Relaxed crystal structures

Ba2MgSb2O8 (C2/m), relaxed in r2SCAN:
{"group": "C2/m", "cell": {"a": 12.49, "b": 6.298, "c": 5.504, "beta": 109.6}, "sites": [["Ba", "4i", 0.2834, 0, 0.8418], ["Mg", "2a", 0, 0, 0], ["Sb", "4h", 0, 0.2509, 0.5], ["O", "4i", 0.0916, 0, 0.4111], ["O", "4i", 0.403, 0, 0.539], ["O", "8j", 0.0907, 0.2248, 0.8603]]}

Ba2Sn3O8 (R-3m), relaxed in r2SCAN:
{"group": "R-3m", "cell": {"a": 6.433, "c": 17.809}, "sites": [["Ba", "6c", 0, 0, 0.1441], ["Sn", "9e", 0.5, 0, 0], ["O", "6c", 0, 0, 0.3951], ["O", "18h", 0.8145, 0.1855, 0.0616]]}

Ba4Ca2Sn9O24 (C2/m), relaxed in r2SCAN:
{"group": "C2/m", "cell": {"a": 36.698, "b": 6.437, "c": 5.426, "beta": 110.27}, "sites": [["Ba", "4i", 0.0975, 0, 0.8365], ["Ba", "4i", 0.5761, 0, 0.1737], ["Ca", "4i", 0.76, 0, 0.8444], ["Sn", "2a", 0, 0, 0], ["Sn", "4h", 0, 0.2599, 0.5], ["Sn", "4i", 0.6741, 0, 0.011], ["Sn", "8j", 0.1735, 0.2395, 0.5061], ["O", "4i", 0.0316, 0, 0.4052], ["O", "4i", 0.5359, 0, 0.4793], ["O", "8j", 0.0323, 0.2179, 0.8887], ["O", "4i", 0.705, 0, 0.4228], ["O", "4i", 0.6425, 0, 0.6067], ["O", "4i", 0.2069, 0, 0.4523], ["O", "4i", 0.138, 0, 0.5342], ["O", "8j", 0.2066, 0.2785, 0.8988], ["O", "8j", 0.1411, 0.2843, 0.1182]]}

Ba3PdSc2O7 (P4/mmm), relaxed in r2SCAN:
{"group": "P4/mmm", "cell": {"a": 4.134, "c": 11.941}, "sites": [["Pd", "1a", 0, 0, 0], ["O", "2f", 0, 0.5, 0], ["Ba", "2h", 0.5, 0.5, 0.159], ["O", "4i", 0, 0.5, 0.3083], ["Sc", "2g", 0, 0, 0.3349], ["O", "1b", 0, 0, 0.5], ["Ba", "1d", 0.5, 0.5, 0.5]]}

K2Ba4Sn7Sb2O24 (P-1), relaxed in r2SCAN:
{"group": "P-1", "cell": {"a": 18.259, "b": 6.428, "c": 5.456, "alpha": 90.02, "beta": 92.87, "gamma": 79.94}, "sites": [["Ba", "2i", 0.1879, 0.9067, 0.6408], ["Ba", "2i", 0.1442, 0.4278, 0.0219], ["K", "2i", 0.5179, 0.2387, 0.3245], ["Sn", "1a", 0, 0, 0], ["Sn", "2i", 0.0001, 0.259, 0.4999], ["Sn", "2i", 0.3321, 0.3352, 0.6593], ["Sb", "2i", 0.3321, 0.079, 0.1614], ["Sn", "2i", 0.3335, 0.5985, 0.1588], ["O", "2i", 0.0609, 0.9694, 0.3412], ["O", "2i", 0.0687, 0.4662, 0.4086], ["O", "2i", 0.0619, 0.1861, 0.822], ["O", "2i", 0.0615, 0.7519, 0.8226], ["O", "2i", 0.3895, 0.2975, 0.0083], ["O", "2i", 0.2691, 0.3521, 0.3169], ["O", "2i", 0.3947, 0.8187, 0.0536], ["O", "2i", 0.2626, 0.8824, 0.2469], ["O", "2i", 0.3873, 0.0802, 0.4775], ["O", "2i", 0.3874, 0.532, 0.4846], ["O", "2i", 0.2702, 0.1482, 0.8496], ["O", "2i", 0.2688, 0.5805, 0.8446]]}

Na2Ba4Sn7Sb2O24 (P-1), relaxed in r2SCAN:
{"group": "P-1", "cell": {"a": 17.546, "b": 6.41, "c": 5.438, "alpha": 90.12, "beta": 92.94, "gamma": 79.53}, "sites": [["Ba", "2i", 0.1959, 0.9025, 0.6411], ["Ba", "2i", 0.1512, 0.4248, 0.0222], ["Na", "2i", 0.522, 0.2362, 0.332], ["Sn", "1a", 0, 0, 0], ["Sn", "2i", 0.0001, 0.2592, 0.5002], ["Sn", "2i", 0.3477, 0.3277, 0.66], ["Sb", "2i", 0.3469, 0.0713, 0.16], ["Sn", "2i", 0.3484, 0.5912, 0.1582], ["O", "2i", 0.0635, 0.9679, 0.3415], ["O", "2i", 0.0717, 0.4644, 0.4081], ["O", "2i", 0.0646, 0.1853, 0.8231], ["O", "2i", 0.0643, 0.7502, 0.8229], ["O", "2i", 0.4064, 0.2895, 0.0125], ["O", "2i", 0.2818, 0.346, 0.3182], ["O", "2i", 0.4102, 0.8105, 0.0412], ["O", "2i", 0.2746, 0.8766, 0.2492], ["O", "2i", 0.4055, 0.0698, 0.4769], ["O", "2i", 0.4054, 0.525, 0.4855], ["O", "2i", 0.2822, 0.1428, 0.8479], ["O", "2i", 0.2807, 0.5744, 0.8433]]}

Rb2Ba4Sn7Sb2O24 (P-1), relaxed in r2SCAN:
{"group": "P-1", "cell": {"a": 18.613, "b": 6.432, "c": 5.462, "alpha": 89.99, "beta": 92.92, "gamma": 80.12}, "sites": [["Ba", "2i", 0.1843, 0.9089, 0.6413], ["Ba", "2i", 0.1411, 0.4293, 0.0224], ["Rb", "2i", 0.5174, 0.239, 0.3211], ["Sn", "1a", 0, 0, 0], ["Sn", "2i", 0.0001, 0.2589, 0.4998], ["Sn", "2i", 0.325, 0.3391, 0.6604], ["Sb", "2i", 0.3254, 0.0828, 0.1631], ["Sn", "2i", 0.3266, 0.6021, 0.1602], ["O", "2i", 0.0597, 0.97, 0.3414], ["O", "2i", 0.0673, 0.4669, 0.409], ["O", "2i", 0.0606, 0.1866, 0.822], ["O", "2i", 0.0603, 0.7527, 0.8227], ["O", "2i", 0.3817, 0.3017, 0.0087], ["O", "2i", 0.2635, 0.3553, 0.3176], ["O", "2i", 0.3874, 0.8228, 0.0584], ["O", "2i", 0.2571, 0.8855, 0.247], ["O", "2i", 0.379, 0.0848, 0.4795], ["O", "2i", 0.3791, 0.5366, 0.4863], ["O", "2i", 0.2647, 0.1511, 0.8513], ["O", "2i", 0.2632, 0.5836, 0.8462]]}

K2Ba4Sn7Sb2O24 (C2/m), relaxed in r2SCAN:
{"group": "C2/m", "cell": {"a": 38.215, "b": 6.489, "c": 5.379, "beta": 109.64}, "sites": [["Ba", "4i", 0.0939, 0, 0.8264], ["Ba", "4i", 0.5724, 0, 0.1653], ["K", "4i", 0.759, 0, 0.8394], ["Sn", "2a", 0, 0, 0], ["Sn", "4h", 0, 0.2602, 0.5], ["Sb", "4i", 0.6656, 0, -0.0091], ["Sn", "8j", 0.1666, 0.2364, 0.4938], ["O", "4i", 0.0303, 0, 0.404], ["O", "4i", 0.5342, 0, 0.4768], ["O", "8j", 0.031, 0.2167, 0.8874], ["O", "4i", 0.6942, 0, 0.386], ["O", "4i", 0.6347, 0, 0.5981], ["O", "4i", 0.1991, 0, 0.4639], ["O", "4i", 0.1299, 0, 0.496], ["O", "8j", 0.1936, 0.2833, 0.8863], ["O", "8j", 0.1347, 0.2919, 0.1001]]}

KBa3Sn5SbO16 (P21/m), relaxed in r2SCAN:
{"group": "P2_1/m", "cell": {"a": 25.415, "b": 6.49, "c": 5.402, "beta": 109.72}, "sites": [["Ba", "2e", 0.0155, 0.75, 0.833], ["Ba", "2e", 0.2658, 0.25, 0.8255], ["Ba", "2e", 0.2332, 0.75, 0.165], ["K", "2e", 0.5136, 0.75, 0.839], ["Sn", "2e", 0.1249, 0.25, -0.0008], ["Sn", "4f", 0.1247, 0.5101, 0.499], ["Sb", "2e", 0.3733, 0.75, 0.9907], ["Sn", "4f", 0.3748, 0.4867, 0.4937], ["O", "2e", 0.1702, 0.25, 0.4029], ["O", "2e", 0.0793, 0.25, 0.5956], ["O", "2e", 0.176, 0.75, 0.4763], ["O", "2e", 0.0732, 0.75, 0.522], ["O", "4f", 0.1714, 0.4666, 0.8855], ["O", "4f", 0.0783, 0.4671, 0.1118], ["O", "2e", 0.4164, 0.75, 0.3854], ["O", "2e", 0.3269, 0.75, 0.598], ["O", "2e", 0.4237, 0.25, 0.4646], ["O", "2e", 0.3197, 0.25, 0.4953], ["O", "4f", 0.4153, 0.5333, 0.8855], ["O", "4f", 0.327, 0.542, 0.1004]]}
